Relaxed structures from a DFT study of the aqueous oxidation of the Si-Si bond of SiF-Si across the dimer of a nine-atom cage cut from Si(100) and capped with H (a cluster model of silicon) by peracetic acid; 3 further explicit waters, multistep oxidation

They can include metastable forms and fragments. Learned potentials proposed many of the starting structures.

The reactants' complex (2 C, 1 F, 23 H, 6 O and 9 Si atoms, singlet), relaxed in B3LYP-D4 in a continuum of water:
41
pbc="F F F"
F -0.265 -0.443 -1.76
Si 0.055 -0.892 -0.202
Si 1.202 0.726 1.059
Si 0.598 -0.021 3.21
Si 1.403 -2.194 3.615
Si 0.706 -3.697 1.945
Si 1.363 -2.849 -0.146
Si -1.63 -3.611 1.696
Si -1.934 -1.381 1.004
Si -1.739 -0.104 2.972
O -0.394 2.693 -3.816
O 0.544 1.623 -3.964
C 1.483 1.595 -2.993
C 2.474 0.502 -3.25
O 1.513 2.374 -2.062
O -2.32 1.34 -2.674
O -2.288 2.452 -0.208
O -0.297 4.185 -0.927
H 2.665 0.714 0.8
H 0.672 2.098 0.866
H 1.057 0.904 4.284
H 2.891 -2.175 3.665
H 0.907 -2.658 4.941
H 1.233 -5.064 2.216
H 0.963 -3.782 -1.235
H 2.817 -2.561 -0.261
H -2.057 -4.574 0.645
H -2.375 -3.913 2.948
H -3.171 -1.138 0.215
H -2.425 -0.761 4.117
H -2.294 1.266 2.809
H -1.18 2.208 -3.388
H 3.386 0.965 -3.661
H 2.733 0.025 -2.295
H 2.093 -0.238 -3.963
H -2.391 1.734 -1.764
H -1.856 0.499 -2.526
H -3.078 2.948 0.055
H -1.594 3.136 -0.386
H 0.305 3.579 -1.411
H 0.223 4.491 -0.168

The products' complex (2 C, 1 F, 23 H, 6 O and 9 Si atoms, singlet), relaxed in B3LYP-D4 in a continuum of water:
41
pbc="F F F"
F -1.576 -1.487 2.035
Si -0.08 -1.362 1.403
Si 1.58 -1.882 2.986
Si 3.544 -1.06 1.987
Si 3.888 -2.123 -0.084
Si 2.077 -1.799 -1.551
Si 0.14 -2.666 -0.542
Si 1.72 0.507 -1.827
Si 1.179 1.298 0.322
Si 3.139 1.226 1.622
O 0.07 0.243 1.026
O -3.737 0.034 -0.034
C -3.141 -0.254 -1.175
C -3.825 -1.335 -1.959
O -2.114 0.31 -1.551
O -2.251 4.109 0.484
O -1.582 3.004 -1.908
O -2.437 1.611 1.552
H 1.636 -3.35 3.217
H 1.315 -1.188 4.275
H 4.728 -1.281 2.865
H 4.088 -3.582 0.136
H 5.126 -1.577 -0.707
H 2.361 -2.476 -2.848
H -1.045 -2.563 -1.429
H 0.333 -4.085 -0.142
H 0.652 0.763 -2.826
H 2.97 1.178 -2.277
H 0.527 2.629 0.325
H 4.26 1.863 0.879
H 2.96 1.932 2.92
H -1.539 1.232 1.503
H -3.801 -2.27 -1.377
H -3.326 -1.486 -2.923
H -4.882 -1.069 -2.113
H -1.988 3.8 -0.42
H -1.486 4.602 0.817
H -2.151 3.252 -2.652
H -1.771 2.052 -1.749
H -3.213 0.711 0.526
H -2.35 2.54 1.217

An intermediate (2 C, 1 F, 23 H, 6 O and 9 Si atoms, singlet), relaxed in B3LYP-D4 in a continuum of water:
41
pbc="F F F"
F -0.737 -0.934 -2.271
Si 0.074 -0.885 -0.787
Si 2.344 -0.363 -0.357
Si 2.462 -0.668 1.977
Si 2.436 -2.982 2.396
Si 0.578 -3.979 1.361
Si 0.435 -3.288 -0.88
Si -1.405 -2.968 2.106
Si -1.108 -0.789 1.278
Si 0.422 0.146 2.806
O -0.335 1.042 -1.141
O 0.19 1.848 -0.085
C 0.721 3.008 -0.516
C 1.365 3.745 0.617
O 0.688 3.373 -1.677
O -3.415 -0.317 -2.861
O -2.668 1.84 -1.652
O -1.73 3.719 -3.141
H 3.255 -1.332 -1.03
H 2.806 1 -0.738
H 3.666 -0.048 2.602
H 3.685 -3.606 1.871
H 2.409 -3.228 3.867
H 0.603 -5.455 1.582
H -0.726 -4.034 -1.462
H 1.629 -3.731 -1.664
H -2.57 -3.658 1.481
H -1.609 -2.986 3.581
H -2.37 0.001 1.193
H 0.184 -0.357 4.19
H 0.376 1.63 2.862
H -1.727 1.497 -1.361
H 1.293 4.825 0.434
H 0.916 3.479 1.581
H 2.43 3.459 0.637
H -3.609 -0.249 -3.809
H -2.536 -0.74 -2.807
H -2.067 4.615 -2.983
H -3.062 1.067 -2.189
H -0.844 3.696 -2.722
H -2.448 2.608 -2.286

A reactant or product on its own (1 F, 13 H, 1 O and 9 Si atoms, singlet), relaxed in B3LYP-D4 in a continuum of water:
24
pbc="F F F"
F -2.396 1.556 -2.58
Si -1.47 0.957 -1.379
O -0.241 0.175 -2.145
Si 1.144 -0.716 -1.838
Si 0.51 -2.587 -0.557
Si -0.938 -1.728 1.085
Si 0.23 -0.172 2.408
Si 1.169 1.556 1.118
Si 2.568 0.621 -0.524
Si -0.533 2.669 -0.064
Si -2.647 -0.622 -0.092
H 1.72 -1.072 -3.159
H -0.195 -3.605 -1.383
H 1.711 -3.214 0.057
H -1.49 -2.807 1.953
H 1.318 -0.877 3.141
H -0.698 0.413 3.416
H 1.91 2.496 2.006
H 3.632 -0.22 0.089
H 3.211 1.697 -1.327
H 0.036 3.745 -0.92
H -1.557 3.251 0.843
H -3.386 -1.572 -0.968
H -3.607 0.056 0.819
